Relaxed point defects in Si5Ge (Cmc21)

Each is one defect in a periodic cell, named by the atoms that it adds and removes. Nearby atoms may have rearranged, and its site needn't be the most stable one. Unless it was free, the lattice is the bulk crystal's, which may come from another functional.

One Ge vacancy (Ge11Si60, charge -2), loosely relaxed in r2SCAN:
71
Lattice="-11.5653 0 0 -5.7827 10.0162 0 0 0 -12.7577" pbc="T T T"
Ge -5.814 1.142 -12.745
Si -1.895 1.172 -12.707
Si -7.74 4.464 -12.743
Si -13.547 7.822 -12.732
Ge -5.802 7.826 -12.748
Si -9.764 1.208 -12.648
Si -5.788 5.541 -11.995
Si -11.583 8.875 -11.991
Si -3.836 2.245 -11.923
Si -7.789 2.254 -11.907
Si -13.528 5.595 -11.943
Si -9.63 5.604 -11.937
Si -15.432 8.994 -11.905
Si -7.756 8.957 -11.915
Si -11.664 2.316 -11.614
Si -13.385 5.419 -9.583
Si -9.653 5.533 -9.564
Ge -5.734 5.547 -9.579
Ge -11.581 8.88 -9.57
Si -7.794 2.232 -9.53
Si -3.756 2.173 -9.549
Si -7.747 8.924 -9.539
Si -15.472 9.015 -9.531
Si -11.387 3.999 -9.037
Si -1.65 1.147 -8.884
Si -5.782 1.144 -8.813
Si -7.712 4.45 -8.772
Si -3.775 4.394 -8.776
Si -13.525 7.727 -8.767
Si -9.623 7.745 -8.759
Si -5.795 7.825 -8.816
Si -9.855 1.311 -8.701
Si -1.898 1.083 -6.478
Ge -11.527 4.386 -6.543
Si -9.631 1.112 -6.362
Ge -5.771 1.116 -6.397
Si -7.706 4.447 -6.392
Si -3.829 4.427 -6.402
Si -13.494 7.766 -6.393
Si -9.629 7.768 -6.389
Ge -5.776 7.79 -6.396
Si -11.581 2.177 -5.576
Si -3.781 2.216 -5.594
Si -13.473 5.54 -5.62
Si -5.766 5.516 -5.62
Si -9.619 5.553 -5.593
Si -15.38 8.917 -5.555
Si -11.563 8.857 -5.617
Si -7.735 8.922 -5.572
Si -7.733 2.24 -5.548
Ge -11.586 2.227 -3.18
Si -7.731 2.229 -3.167
Si -3.835 2.226 -3.207
Si -13.496 5.572 -3.23
Si -9.63 5.567 -3.213
Ge -5.786 5.557 -3.203
Si -15.417 8.932 -3.17
Ge -11.58 8.897 -3.197
Si -7.714 8.922 -3.192
Si -5.781 1.158 -2.41
Si -7.748 4.436 -2.361
Si -3.824 4.437 -2.384
Si -11.568 4.506 -2.421
Si -13.541 7.772 -2.359
Si -9.613 7.78 -2.378
Si -5.785 7.832 -2.411
Si -9.64 1.124 -2.295
Si -1.964 1.102 -2.326
Ge -11.581 4.443 -0.018
Si -3.853 4.448 -0.004
Si -9.633 7.806 -0.001

One Ge vacancy (Ge11Si60, charge -4), loosely relaxed in r2SCAN:
71
Lattice="-11.5653 0 0 -5.7827 10.0162 0 0 0 -12.7577" pbc="T T T"
Si -9.654 1.152 -12.718
Ge -5.773 1.155 -12.736
Si -1.91 1.152 -12.711
Si -7.749 4.491 -12.714
Si -3.829 4.506 -12.721
Si -13.508 7.799 -12.72
Si -9.634 7.782 -12.718
Ge -5.787 7.83 -12.743
Si -11.566 8.89 -11.952
Si -7.741 2.274 -11.903
Si -3.808 2.293 -11.905
Si -5.79 5.554 -11.943
Si -15.389 8.96 -11.898
Si -7.747 8.95 -11.892
Si -11.56 2.239 -11.849
Si -13.495 5.607 -11.831
Si -9.637 5.598 -11.808
Si -7.731 2.288 -9.519
Si -3.782 2.295 -9.521
Si -11.522 2.564 -9.462
Si -13.11 5.442 -9.453
Ge -5.798 5.535 -9.518
Si -15.399 8.938 -9.52
Ge -11.562 8.92 -9.522
Si -7.755 8.939 -9.514
Si -10.072 5.371 -9.429
Si -9.693 1.167 -8.792
Si -5.757 1.21 -8.809
Si -1.823 1.184 -8.801
Si -7.893 4.529 -8.786
Si -3.689 4.546 -8.79
Si -13.519 7.706 -8.775
Si -9.631 7.67 -8.797
Si -5.797 7.844 -8.82
Ge -11.58 4.503 -6.761
Si -9.661 1.155 -6.399
Ge -5.772 1.154 -6.386
Si -1.9 1.16 -6.407
Si -7.761 4.485 -6.4
Si -3.825 4.499 -6.402
Si -13.51 7.788 -6.386
Si -9.637 7.778 -6.405
Ge -5.787 7.829 -6.391
Si -11.559 2.318 -5.637
Si -7.747 2.274 -5.571
Si -3.799 2.29 -5.572
Si -5.796 5.539 -5.634
Si -13.462 5.575 -5.568
Si -9.684 5.564 -5.577
Si -11.565 8.88 -5.628
Si -15.382 8.964 -5.57
Si -7.76 8.957 -5.581
Ge -11.565 2.249 -3.22
Si -7.717 2.264 -3.186
Si -3.83 2.266 -3.188
Si -13.49 5.6 -3.2
Si -9.634 5.598 -3.207
Ge -5.792 5.576 -3.205
Si -15.407 8.939 -3.185
Ge -11.571 8.924 -3.2
Si -7.723 8.941 -3.193
Si -5.775 1.187 -2.407
Si -11.561 4.515 -2.399
Si -5.786 7.856 -2.411
Si -9.614 1.132 -2.342
Si -1.948 1.127 -2.337
Si -7.758 4.465 -2.339
Si -3.819 4.476 -2.347
Si -13.528 7.795 -2.341
Si -9.615 7.798 -2.343
Ge -11.564 4.486 0

One Ge vacancy (Ge11Si60, charge -1, atomic moments summing to 0.4 μB), loosely relaxed in r2SCAN:
71
Lattice="-11.5653 0 0 -5.7827 10.0162 0 0 0 -12.7577" pbc="T T T"
Si -13.544 7.851 -12.756
Ge -5.79 1.146 -12.746
Ge -5.797 7.837 -12.744
Si -9.733 1.233 -12.626
Si -1.863 1.221 -12.646
Si -13.545 5.634 -11.97
Si -9.607 5.64 -11.96
Si -5.794 5.554 -11.996
Si -11.576 8.883 -11.992
Si -7.752 2.27 -11.912
Si -3.829 2.275 -11.918
Si -15.428 9.004 -11.911
Si -7.734 8.988 -11.908
Si -11.596 2.449 -11.632
Si -3.788 2.205 -9.551
Si -13.442 5.443 -9.616
Si -9.677 5.498 -9.6
Ge -5.777 5.536 -9.582
Ge -11.568 8.872 -9.575
Si -7.765 2.219 -9.543
Si -15.437 8.921 -9.544
Si -7.733 8.913 -9.539
Si -11.513 4.022 -9.157
Si -5.771 1.125 -8.789
Si -1.782 1.123 -8.779
Si -7.745 4.426 -8.766
Si -3.813 4.412 -8.766
Si -13.497 7.706 -8.757
Si -9.625 7.72 -8.759
Si -5.793 7.805 -8.8
Si -9.71 1.139 -8.688
Ge -11.552 4.336 -6.596
Ge -5.772 1.101 -6.377
Si -1.927 1.067 -6.412
Si -7.717 4.434 -6.391
Si -3.845 4.425 -6.394
Si -13.489 7.745 -6.388
Si -9.634 7.752 -6.391
Ge -5.781 7.783 -6.381
Si -9.617 1.071 -6.349
Si -11.57 2.152 -5.587
Si -3.797 2.223 -5.562
Si -13.473 5.516 -5.634
Si -9.643 5.53 -5.626
Si -5.78 5.511 -5.618
Si -11.563 8.842 -5.615
Si -7.732 2.229 -5.544
Si -15.377 8.887 -5.536
Si -7.743 8.899 -5.546
Ge -11.57 2.236 -3.183
Si -7.723 2.23 -3.163
Si -3.831 2.234 -3.177
Si -13.499 5.573 -3.242
Si -9.633 5.571 -3.236
Ge -5.794 5.561 -3.206
Si -15.419 8.934 -3.155
Ge -11.571 8.9 -3.201
Si -7.707 8.936 -3.165
Si -5.776 1.156 -2.406
Si -7.752 4.44 -2.376
Si -3.83 4.449 -2.387
Si -11.568 4.518 -2.448
Si -13.534 7.778 -2.376
Si -9.607 7.785 -2.383
Si -5.784 7.832 -2.403
Si -9.634 1.135 -2.284
Si -1.94 1.127 -2.293
Ge -11.576 4.532 -0.054
Si -7.737 4.475 -0.002
Si -3.859 4.471 -0.013
Si -9.615 7.841 -0.006

One Ge vacancy (Ge11Si60, charge -3, atomic moments summing to 0.4 μB), loosely relaxed in r2SCAN:
71
Lattice="-11.5653 0 0 -5.7827 10.0162 0 0 0 -12.7577" pbc="T T T"
Si -9.655 1.144 -12.718
Si -1.922 1.144 -12.722
Ge -5.781 1.161 -12.741
Si -7.75 4.493 -12.715
Si -3.836 4.492 -12.72
Si -13.498 7.807 -12.727
Si -9.638 7.797 -12.726
Ge -5.787 7.827 -12.747
Si -11.565 8.903 -11.954
Si -11.573 2.22 -11.862
Si -7.748 2.276 -11.908
Si -3.814 2.282 -11.905
Si -13.485 5.602 -11.874
Si -5.791 5.554 -11.948
Si -15.387 8.95 -11.906
Si -7.745 8.946 -11.902
Si -9.641 5.615 -11.832
Si -7.755 2.283 -9.529
Si -3.799 2.276 -9.525
Si -11.592 2.507 -9.479
Si -13.144 5.487 -9.502
Si -10.062 5.464 -9.455
Ge -5.802 5.544 -9.525
Si -15.398 8.926 -9.531
Ge -11.551 8.95 -9.528
Si -7.734 8.929 -9.528
Si -9.705 1.169 -8.78
Si -5.776 1.224 -8.794
Si -1.857 1.15 -8.788
Si -7.911 4.505 -8.764
Si -3.688 4.509 -8.765
Si -13.482 7.733 -8.752
Si -9.617 7.722 -8.779
Si -5.783 7.838 -8.805
Ge -11.556 4.493 -6.745
Si -9.658 1.15 -6.39
Ge -5.772 1.158 -6.374
Si -1.9 1.152 -6.399
Si -7.757 4.485 -6.384
Si -3.81 4.492 -6.384
Si -13.497 7.789 -6.372
Si -9.63 7.785 -6.392
Ge -5.781 7.824 -6.381
Si -11.559 2.309 -5.633
Si -7.748 2.273 -5.564
Si -3.795 2.282 -5.566
Si -5.786 5.536 -5.63
Si -13.442 5.572 -5.57
Si -9.677 5.573 -5.568
Si -11.558 8.887 -5.62
Si -15.378 8.958 -5.567
Si -7.75 8.955 -5.572
Ge -11.565 2.244 -3.218
Si -7.72 2.263 -3.181
Si -3.829 2.267 -3.184
Si -13.489 5.601 -3.199
Si -9.634 5.601 -3.201
Ge -5.791 5.576 -3.201
Si -15.406 8.939 -3.184
Ge -11.566 8.931 -3.197
Si -7.72 8.939 -3.19
Si -5.775 1.191 -2.407
Si -11.56 4.51 -2.409
Si -5.783 7.855 -2.413
Si -9.615 1.13 -2.341
Si -1.95 1.125 -2.342
Si -7.758 4.466 -2.342
Si -3.818 4.477 -2.347
Si -13.522 7.798 -2.348
Si -9.614 7.803 -2.346
Ge -11.552 4.468 -0.011

One Ge vacancy (Ge11Si60, charge +1, atomic moments summing to 0.4 μB), loosely relaxed in r2SCAN:
71
Lattice="-11.5653 0 0 -5.7827 10.0162 0 0 0 -12.7577" pbc="T T T"
Ge -11.563 4.489 -12.756
Si -9.663 1.156 -12.701
Si -1.901 1.15 -12.679
Si -7.724 2.25 -11.952
Si -5.792 5.539 -11.998
Si -13.537 5.6 -11.966
Si -9.598 5.612 -11.954
Si -15.402 8.946 -11.957
Si -11.572 8.872 -12.003
Si -3.825 2.262 -11.947
Si -7.736 8.938 -11.936
Si -11.554 2.282 -11.824
Si -7.725 2.252 -9.593
Si -3.842 2.258 -9.59
Si -13.513 5.524 -9.609
Si -9.635 5.54 -9.594
Ge -5.793 5.557 -9.587
Si -15.442 8.898 -9.601
Ge -11.564 8.889 -9.594
Si -7.715 8.895 -9.578
Si -11.559 4.421 -8.881
Si -5.774 1.129 -8.778
Si -5.788 7.815 -8.785
Si -2.048 1.036 -8.697
Si -9.542 1.063 -8.732
Si -7.741 4.436 -8.744
Si -3.843 4.444 -8.741
Si -13.503 7.766 -8.744
Si -9.621 7.76 -8.745
Ge -11.558 4.418 -6.456
Si -9.621 1.09 -6.386
Ge -5.772 1.111 -6.373
Si -1.948 1.081 -6.361
Si -7.715 4.441 -6.379
Si -3.854 4.438 -6.374
Si -13.491 7.775 -6.381
Si -9.635 7.774 -6.381
Ge -5.777 7.787 -6.375
Si -11.567 2.172 -5.61
Si -7.731 2.237 -5.557
Si -5.783 5.52 -5.605
Si -13.509 5.557 -5.588
Si -9.612 5.565 -5.585
Si -11.561 8.857 -5.607
Si -3.817 2.244 -5.539
Si -15.383 8.907 -5.55
Si -7.735 8.894 -5.54
Ge -11.567 2.218 -3.195
Si -7.717 2.229 -3.18
Si -3.835 2.231 -3.164
Si -13.496 5.559 -3.205
Si -9.628 5.564 -3.204
Ge -5.789 5.557 -3.2
Si -15.416 8.916 -3.171
Ge -11.566 8.892 -3.199
Si -7.712 8.914 -3.166
Si -5.777 1.146 -2.422
Si -7.743 4.433 -2.379
Si -3.832 4.443 -2.379
Si -11.559 4.488 -2.424
Si -13.525 7.769 -2.387
Si -9.612 7.775 -2.378
Si -5.782 7.824 -2.417
Si -9.62 1.115 -2.343
Si -1.939 1.105 -2.326
Ge -5.775 1.125 -0.014
Si -7.727 4.457 -0.008
Si -3.86 4.459 -0.013
Si -13.516 7.806 -0.017
Si -9.628 7.808 -0.009
Ge -5.789 7.81 -0.009

One Si vacancy (Ge12Si59, charge -2), loosely relaxed in r2SCAN:
71
Lattice="-11.5653 0 0 -5.7827 10.0162 0 0 0 -12.7577" pbc="T T T"
Si -10.111 1.248 -12.727
Ge -5.795 1.175 -12.727
Si -1.493 1.168 -12.653
Ge -11.493 4.186 -12.662
Si -3.814 4.436 -12.732
Si -7.768 4.469 -12.729
Ge -5.818 7.748 -12.729
Si -13.541 7.842 -12.739
Si -9.651 7.833 -12.748
Si -5.79 5.475 -11.958
Si -9.669 5.629 -11.952
Si -11.597 8.912 -11.979
Si -3.643 2.234 -11.931
Si -7.956 2.25 -11.947
Si -13.477 5.574 -11.94
Si -15.501 9.019 -11.936
Si -7.749 8.963 -11.943
Ge -11.635 2.225 -9.928
Si -7.797 2.244 -9.573
Si -3.839 2.239 -9.561
Si -13.514 5.59 -9.564
Si -9.686 5.585 -9.574
Si -15.463 8.943 -9.562
Ge -11.596 8.923 -9.559
Si -7.758 8.939 -9.564
Ge -5.816 5.557 -9.546
Si -9.723 1.144 -8.77
Si -5.82 1.191 -8.812
Si -11.601 4.429 -8.826
Si -5.826 7.843 -8.797
Si -1.923 1.134 -8.746
Si -7.796 4.447 -8.747
Si -3.841 4.447 -8.739
Si -13.564 7.799 -8.748
Si -9.64 7.785 -8.739
Si -9.669 1.124 -6.396
Si -1.958 1.121 -6.384
Ge -5.813 1.153 -6.381
Ge -11.595 4.477 -6.411
Si -7.754 4.462 -6.37
Si -3.865 4.454 -6.36
Si -13.534 7.81 -6.369
Si -9.655 7.802 -6.365
Ge -5.815 7.811 -6.379
Si -11.594 2.213 -5.615
Si -5.807 5.533 -5.602
Si -11.591 8.891 -5.603
Si -7.783 2.255 -5.537
Si -3.835 2.25 -5.529
Si -13.54 5.601 -5.54
Si -9.639 5.596 -5.548
Si -15.425 8.946 -5.546
Si -7.762 8.943 -5.537
Si -7.76 2.242 -3.151
Ge -11.598 2.268 -3.227
Ge -5.796 5.548 -3.184
Si -13.496 5.588 -3.161
Si -9.655 5.584 -3.178
Si -15.452 8.924 -3.168
Ge -11.584 8.922 -3.183
Si -7.723 8.939 -3.164
Si -3.832 2.226 -3.143
Si -5.799 1.176 -2.388
Si -13.548 7.801 -2.354
Si -9.622 7.797 -2.36
Si -5.807 7.815 -2.392
Si -9.678 1.115 -2.321
Si -1.922 1.107 -2.277
Si -3.826 4.442 -2.349
Si -11.564 4.513 -2.34
Si -7.767 4.45 -2.347

One Si vacancy (Ge12Si59, charge -4), loosely relaxed in r2SCAN:
71
Lattice="-11.5653 0 0 -5.7827 10.0162 0 0 0 -12.7577" pbc="T T T"
Si -9.913 1.246 -12.661
Ge -5.757 1.152 -12.719
Si -7.776 4.428 -12.718
Si -3.854 4.451 -12.719
Si -13.511 7.767 -12.723
Si -9.587 7.769 -12.712
Ge -5.784 7.836 -12.725
Si -1.581 1.342 -12.629
Ge -11.623 3.997 -12.636
Si -7.824 2.176 -11.988
Si -3.714 2.211 -11.983
Si -13.457 5.532 -11.976
Si -9.734 5.521 -11.999
Si -5.82 5.53 -12.013
Si -11.548 8.862 -12.016
Si -15.368 9.014 -11.977
Si -7.73 9.064 -11.991
Ge -11.566 2.186 -9.936
Si -7.745 2.208 -9.599
Si -3.815 2.221 -9.595
Si -9.669 5.546 -9.609
Si -13.481 5.555 -9.592
Ge -5.803 5.552 -9.589
Si -15.402 8.93 -9.59
Ge -11.56 8.893 -9.588
Si -7.713 8.945 -9.603
Si -9.676 1.125 -8.772
Si -1.895 1.137 -8.768
Si -5.779 1.166 -8.829
Si -11.58 4.393 -8.838
Si -7.774 4.419 -8.776
Si -3.827 4.436 -8.771
Si -13.53 7.761 -8.765
Si -9.59 7.76 -8.78
Si -5.784 7.842 -8.825
Si -9.636 1.11 -6.403
Ge -5.78 1.132 -6.4
Si -1.941 1.113 -6.401
Si -7.731 4.444 -6.391
Si -3.856 4.45 -6.389
Ge -11.568 4.457 -6.423
Si -13.506 7.782 -6.386
Si -9.627 7.784 -6.395
Ge -5.784 7.81 -6.4
Si -11.569 2.19 -5.606
Si -5.794 5.531 -5.607
Si -11.564 8.868 -5.609
Si -7.743 2.238 -5.544
Si -3.816 2.251 -5.539
Si -13.521 5.573 -5.548
Si -9.613 5.582 -5.545
Si -15.385 8.931 -5.544
Si -7.74 8.93 -5.539
Ge -11.557 2.224 -3.206
Si -7.723 2.214 -3.166
Si -3.811 2.227 -3.158
Si -13.478 5.561 -3.17
Si -9.659 5.564 -3.166
Ge -5.8 5.559 -3.179
Si -15.402 8.934 -3.164
Ge -11.559 8.899 -3.182
Si -7.712 8.947 -3.156
Si -5.764 1.161 -2.388
Si -5.779 7.841 -2.397
Si -9.617 1.11 -2.279
Si -1.928 1.121 -2.257
Si -7.766 4.425 -2.345
Si -3.829 4.444 -2.346
Si -11.57 4.475 -2.322
Si -13.526 7.77 -2.345
Si -9.596 7.778 -2.333

One Si vacancy (Ge12Si59, charge -1, atomic moments summing to 0.5 μB), loosely relaxed in r2SCAN:
71
Lattice="-11.5653 0 0 -5.7827 10.0162 0 0 0 -12.7577" pbc="T T T"
Ge -5.771 1.141 -12.748
Ge -11.526 4.261 -12.729
Si -7.737 4.492 -12.737
Si -3.858 4.462 -12.729
Si -13.518 7.798 -12.746
Si -9.648 7.81 -12.734
Ge -5.819 7.823 -12.737
Si -1.746 1.22 -12.592
Si -5.795 5.553 -11.964
Si -11.591 8.887 -11.972
Si -7.779 2.285 -11.924
Si -3.773 2.265 -11.899
Si -13.506 5.542 -11.923
Si -9.661 5.594 -11.94
Si -15.458 8.994 -11.921
Si -7.766 8.984 -11.912
Ge -11.728 2.15 -9.924
Si -7.8 2.237 -9.557
Si -13.527 5.565 -9.557
Si -9.707 5.555 -9.57
Ge -5.83 5.568 -9.551
Si -15.457 8.939 -9.553
Ge -11.605 8.909 -9.556
Si -3.886 2.237 -9.533
Si -7.771 8.929 -9.542
Si -11.624 4.384 -8.855
Si -9.753 1.149 -8.802
Si -5.842 1.173 -8.794
Si -7.802 4.445 -8.752
Si -5.83 7.849 -8.79
Si -1.984 1.119 -8.715
Si -3.866 4.448 -8.731
Si -13.569 7.78 -8.75
Si -9.651 7.765 -8.743
Si -9.676 1.127 -6.412
Ge -5.806 1.141 -6.375
Si -1.978 1.117 -6.359
Ge -11.595 4.46 -6.425
Si -7.752 4.464 -6.381
Si -3.881 4.461 -6.358
Si -13.535 7.795 -6.374
Si -9.66 7.799 -6.367
Ge -5.812 7.818 -6.373
Si -11.602 2.202 -5.61
Si -7.774 2.255 -5.566
Si -5.817 5.544 -5.599
Si -9.639 5.593 -5.559
Si -15.417 8.947 -5.554
Si -11.597 8.881 -5.604
Si -3.844 2.262 -5.518
Si -13.542 5.585 -5.549
Si -7.766 8.938 -5.523
Ge -11.582 2.253 -3.207
Si -7.715 2.262 -3.19
Si -13.502 5.58 -3.171
Si -9.641 5.597 -3.188
Ge -5.8 5.575 -3.184
Si -15.427 8.925 -3.175
Ge -11.578 8.918 -3.188
Si -3.824 2.247 -3.135
Si -7.724 8.955 -3.141
Si -9.608 1.129 -2.373
Si -5.78 1.172 -2.401
Si -11.554 4.519 -2.378
Si -7.758 4.46 -2.353
Si -13.533 7.791 -2.355
Si -5.798 7.845 -2.395
Si -3.84 4.461 -2.343
Si -9.621 7.804 -2.345
Si -1.925 1.134 -2.25
Si -9.681 1.194 -0.031

One Si vacancy (Ge12Si59, charge -3, atomic moments summing to 0.4 μB), loosely relaxed in r2SCAN:
71
Lattice="-11.5653 0 0 -5.7827 10.0162 0 0 0 -12.7577" pbc="T T T"
Si -9.941 1.193 -12.713
Ge -5.785 1.187 -12.709
Ge -11.581 4.154 -12.662
Si -3.841 4.443 -12.716
Si -7.797 4.461 -12.718
Si -13.541 7.81 -12.723
Si -9.63 7.813 -12.719
Ge -5.827 7.797 -12.714
Si -1.552 1.261 -12.645
Si -7.887 2.225 -11.957
Si -3.68 2.216 -11.958
Si -5.816 5.503 -11.989
Si -13.468 5.568 -11.966
Si -9.73 5.59 -11.98
Si -11.587 8.903 -11.997
Si -7.762 9.033 -11.967
Si -15.443 8.994 -11.942
Ge -11.611 2.203 -9.88
Si -7.789 2.229 -9.576
Si -3.834 2.234 -9.577
Si -13.504 5.574 -9.583
Si -9.699 5.569 -9.595
Ge -5.821 5.559 -9.567
Si -15.444 8.947 -9.561
Ge -11.591 8.916 -9.573
Si -7.747 8.961 -9.583
Si -9.719 1.145 -8.751
Si -5.811 1.189 -8.821
Si -11.606 4.408 -8.83
Si -7.802 4.441 -8.761
Si -3.844 4.446 -8.752
Si -13.56 7.78 -8.756
Si -9.625 7.779 -8.764
Si -5.822 7.85 -8.81
Si -1.92 1.148 -8.738
Si -9.662 1.12 -6.383
Ge -5.809 1.149 -6.391
Si -1.964 1.124 -6.376
Ge -11.592 4.484 -6.417
Si -7.752 4.46 -6.379
Si -3.871 4.456 -6.372
Si -13.533 7.799 -6.377
Si -9.652 7.797 -6.382
Ge -5.815 7.817 -6.387
Si -11.592 2.217 -5.602
Si -5.81 5.538 -5.6
Si -11.589 8.884 -5.606
Si -7.773 2.254 -5.536
Si -3.843 2.257 -5.523
Si -13.544 5.594 -5.538
Si -9.635 5.597 -5.542
Si -15.418 8.938 -5.538
Si -7.766 8.94 -5.529
Si -7.751 2.24 -3.156
Ge -11.6 2.265 -3.199
Si -13.501 5.589 -3.162
Si -9.675 5.588 -3.17
Ge -5.81 5.564 -3.173
Si -15.442 8.935 -3.162
Ge -11.582 8.92 -3.18
Si -7.732 8.958 -3.154
Si -3.838 2.232 -3.143
Si -5.798 1.177 -2.375
Si -5.811 7.842 -2.384
Si -9.661 1.122 -2.318
Si -1.947 1.124 -2.256
Si -7.785 4.45 -2.341
Si -3.839 4.45 -2.339
Si -11.585 4.521 -2.324
Si -13.551 7.799 -2.342
Si -9.62 7.799 -2.337

One interstitial Ge atom (Ge13Si60, charge +2), relaxed in r2SCAN:
73
Lattice="-11.5653 0 0 -5.7827 10.0162 0 0 0 -12.7577" pbc="T T T"
Si -11.59 2.173 -12.041
Si -7.77 2.234 -11.987
Si -3.848 2.226 -11.977
Si -5.799 5.514 -12.043
Si -13.551 5.574 -11.987
Si -9.63 5.571 -11.991
Si -15.413 8.896 -11.992
Si -11.589 8.856 -12.015
Si -7.762 8.909 -11.975
Ge -11.624 2.175 -9.626
Si -7.715 2.206 -9.612
Si -3.875 2.208 -9.612
Si -13.557 5.579 -9.624
Si -9.643 5.588 -9.619
Ge -5.725 5.573 -9.641
Si -15.423 8.813 -9.632
Ge -11.587 8.885 -9.609
Si -7.736 8.889 -9.611
Si -9.628 0.994 -8.81
Si -5.795 1.128 -8.814
Si -2.011 1.064 -8.771
Si -3.831 4.403 -8.777
Si -11.621 4.501 -8.847
Si -7.691 4.471 -8.82
Si -13.531 7.755 -8.772
Si -9.633 7.779 -8.774
Si -5.812 7.819 -8.814
Ge -9.654 3.286 -7.627
Si -9.662 1.023 -6.367
Ge -5.795 1.091 -6.413
Si -1.983 1.085 -6.41
Si -3.875 4.416 -6.414
Ge -11.663 4.488 -6.359
Si -7.691 4.475 -6.38
Si -13.515 7.776 -6.409
Si -9.658 7.791 -6.412
Ge -5.818 7.786 -6.412
Si -11.623 2.154 -5.613
Si -7.737 2.216 -5.575
Si -3.853 2.226 -5.576
Si -5.753 5.535 -5.605
Si -9.632 5.602 -5.566
Si -15.408 8.837 -5.55
Si -11.588 8.849 -5.618
Si -7.763 8.903 -5.575
Si -13.622 5.606 -5.544
Ge -11.59 2.204 -3.199
Si -7.743 2.221 -3.2
Si -3.875 2.212 -3.213
Ge -5.797 5.544 -3.2
Si -13.529 5.559 -3.187
Si -9.654 5.555 -3.195
Si -15.435 8.884 -3.189
Ge -11.587 8.883 -3.213
Si -7.739 8.892 -3.211
Si -9.633 1.08 -2.401
Si -5.809 1.136 -2.444
Si -1.992 1.077 -2.407
Si -7.764 4.424 -2.401
Si -3.849 4.411 -2.393
Si -11.591 4.477 -2.443
Si -13.54 7.764 -2.392
Si -9.633 7.765 -2.395
Si -5.811 7.815 -2.441
Si -9.657 1.088 -0.029
Ge -5.81 1.107 -0.029
Si -1.965 1.094 -0.036
Ge -11.595 4.448 -0.03
Si -7.742 4.44 -0.031
Si -3.871 4.423 -0.031
Si -13.517 7.779 -0.031
Si -9.657 7.781 -0.025
Ge -5.814 7.785 -0.036

One interstitial Ge atom (Ge13Si60, charge -2), loosely relaxed in r2SCAN:
73
Lattice="-11.5653 0 0 -5.7827 10.0162 0 0 0 -12.7577" pbc="T T T"
Si -9.64 1.072 -12.712
Ge -5.807 1.11 -12.734
Si -1.982 1.066 -12.735
Si -7.692 4.48 -12.707
Si -3.967 4.478 -12.704
Si -13.54 7.769 -12.741
Si -9.693 7.751 -12.745
Ge -5.805 7.809 -12.745
Si -11.603 2.13 -11.976
Si -11.599 8.851 -11.986
Si -7.75 2.253 -11.928
Si -3.844 2.258 -11.929
Si -13.652 5.628 -11.87
Si -9.583 5.598 -11.884
Si -5.824 5.566 -11.938
Si -15.383 8.903 -11.924
Si -7.786 8.873 -11.949
Si -7.731 2.238 -9.56
Si -3.87 2.238 -9.559
Ge -11.589 2.256 -9.569
Si -15.43 8.912 -9.565
Ge -11.587 8.898 -9.57
Si -7.736 8.913 -9.578
Si -13.528 5.583 -9.533
Si -9.639 5.57 -9.535
Ge -5.798 5.58 -9.536
Si -9.628 1.1 -8.765
Si -1.987 1.101 -8.761
Si -5.802 1.155 -8.78
Si -11.59 4.516 -8.775
Si -5.806 7.853 -8.775
Si -7.751 4.43 -8.729
Si -3.846 4.436 -8.723
Si -13.555 7.793 -8.732
Si -9.628 7.79 -8.74
Si -9.641 1.1 -6.389
Ge -5.805 1.129 -6.354
Si -1.96 1.113 -6.388
Si -7.718 4.446 -6.371
Si -3.863 4.449 -6.359
Ge -11.575 4.478 -6.357
Si -13.53 7.803 -6.369
Si -9.661 7.807 -6.376
Ge -5.818 7.806 -6.363
Si -11.576 2.178 -5.631
Si -5.792 5.536 -5.584
Si -9.59 5.607 -5.567
Si -11.587 8.869 -5.584
Si -7.766 2.254 -5.529
Si -3.833 2.253 -5.531
Si -13.544 5.606 -5.545
Si -15.413 8.924 -5.541
Si -7.77 8.932 -5.534
Ge -11.593 2.181 -3.233
Si -3.877 2.233 -3.151
Ge -5.818 5.54 -3.17
Si -13.542 5.556 -3.175
Si -9.644 5.554 -3.214
Si -15.433 8.904 -3.165
Ge -11.593 8.886 -3.164
Si -7.754 8.913 -3.16
Si -7.752 2.234 -3.147
Si -11.602 4.45 -2.486
Si -5.82 1.144 -2.391
Si -9.644 7.743 -2.358
Si -13.559 7.753 -2.351
Si -5.816 7.822 -2.407
Si -9.642 1.092 -2.328
Si -1.993 1.104 -2.339
Si -7.796 4.434 -2.317
Si -3.853 4.433 -2.309
Ge -10.286 3.861 -0.525
Ge -12.95 3.834 -0.428
